Relaxed surfaces of PtFe3 (Pm-3m)

Miller indices refer to the conventional cell with roughly a = 3.7 Å. A slab's termination, or an adsorbate's site, needn't be the most stable one. Unless it was free, the lattice is the bulk crystal's, which may come from another functional.

A (111) slab with C added as an adsorbate (1 C, 12 Fe and 4 Pt atoms, net moment 34 μB), relaxed in RPBE with the first 8 atoms held:
17
Lattice="5.3392 0 0 2.6696 4.6238 0 0 0 20.7591" pbc="T T F"
Pt 0 0 5.873
Fe 2.67 0.026 5.868
Fe 1.358 2.299 5.868
Fe 3.982 2.299 5.868
Pt 5.339 3.083 8.014
Fe 1.346 0.777 8.05
Fe 3.994 0.777 8.05
Fe 2.67 3.07 8.05
Fe 5.339 1.568 10.216
Fe 4.027 3.84 10.216
Fe 6.651 3.84 10.216
Pt 2.67 1.541 10.268
Pt 0 0 12.321
Fe 2.67 0.014 12.434
Fe 1.347 2.305 12.434
Fe 3.992 2.305 12.434
C 5.339 3.083 13.374

A (111) slab with C added as an adsorbate (1 C, 12 Fe and 4 Pt atoms, net moment 34 μB), relaxed in RPBE with the first 8 atoms held:
17
Lattice="5.3392 0 0 2.6696 4.6238 0 0 0 20.7591" pbc="T T F"
Pt 0 0 5.873
Fe 2.67 0.026 5.868
Fe 1.358 2.299 5.868
Fe 3.982 2.299 5.868
Pt 5.339 3.083 8.014
Fe 1.346 0.777 8.05
Fe 3.994 0.777 8.05
Fe 2.67 3.07 8.05
Pt 2.67 1.517 10.23
Fe 3.991 3.828 10.197
Fe 6.687 3.828 10.197
Fe 5.339 1.563 10.265
Fe 5.339 4.44 12.222
Fe 1.348 2.256 12.397
Fe 3.991 2.256 12.397
Pt 2.67 4.493 12.444
C 5.339 1.61 13.389

A (111) slab with C added as an adsorbate (1 C, 12 Fe and 4 Pt atoms, net moment 34 μB), relaxed in RPBE with the first 8 atoms held:
17
Lattice="5.3392 0 0 2.6696 4.6238 0 0 0 20.7591" pbc="T T F"
Pt 0 0 5.873
Fe 2.67 0.026 5.868
Fe 1.358 2.299 5.868
Fe 3.982 2.299 5.868
Pt 5.339 3.083 8.014
Fe 1.346 0.777 8.05
Fe 3.994 0.777 8.05
Fe 2.67 3.07 8.05
Pt 2.67 1.541 10.25
Fe 5.339 1.57 10.226
Fe 4.029 3.839 10.226
Fe 6.649 3.839 10.226
Pt 0 0 12.32
Fe 4.028 2.326 12.429
Fe 6.65 2.326 12.429
Fe 5.339 4.596 12.429
C 2.67 1.541 13.365

A (111) slab with O added as an adsorbate (12 Fe, 1 O and 4 Pt atoms, net moment 36.6 μB), relaxed in RPBE with the first 8 atoms held:
17
Lattice="5.3392 0 0 2.6696 4.6238 0 0 0 20.7591" pbc="T T F"
Pt 0 0 5.873
Fe 2.67 0.026 5.868
Fe 1.358 2.299 5.868
Fe 3.982 2.299 5.868
Pt 5.339 3.083 8.014
Fe 1.346 0.777 8.05
Fe 3.994 0.777 8.05
Fe 2.67 3.07 8.05
Fe 5.339 1.577 10.205
Fe 4.035 3.835 10.205
Fe 6.643 3.835 10.205
Pt 2.67 1.541 10.306
Pt 0 0 12.28
Fe 2.67 0.026 12.467
Fe 1.357 2.299 12.467
Fe 3.982 2.299 12.467
O 5.339 3.083 13.537

A (111) slab (12 Fe and 4 Pt atoms, net moment 37.3 μB), relaxed in RPBE with the first 8 atoms held:
16
Lattice="5.3392 0 0 2.6696 4.6238 0 0 0 20.7591" pbc="T T F"
Pt 0 0 5.873
Fe 2.67 0.026 5.868
Fe 1.358 2.299 5.868
Fe 3.982 2.299 5.868
Pt 5.339 3.083 8.014
Fe 1.346 0.777 8.05
Fe 3.994 0.777 8.05
Fe 2.67 3.07 8.05
Fe 5.339 1.562 10.235
Fe 4.022 3.843 10.235
Fe 6.656 3.843 10.235
Pt 2.67 1.541 10.265
Pt 0 0 12.406
Fe 4.018 2.32 12.439
Fe 6.66 2.32 12.439
Fe 5.339 4.608 12.439
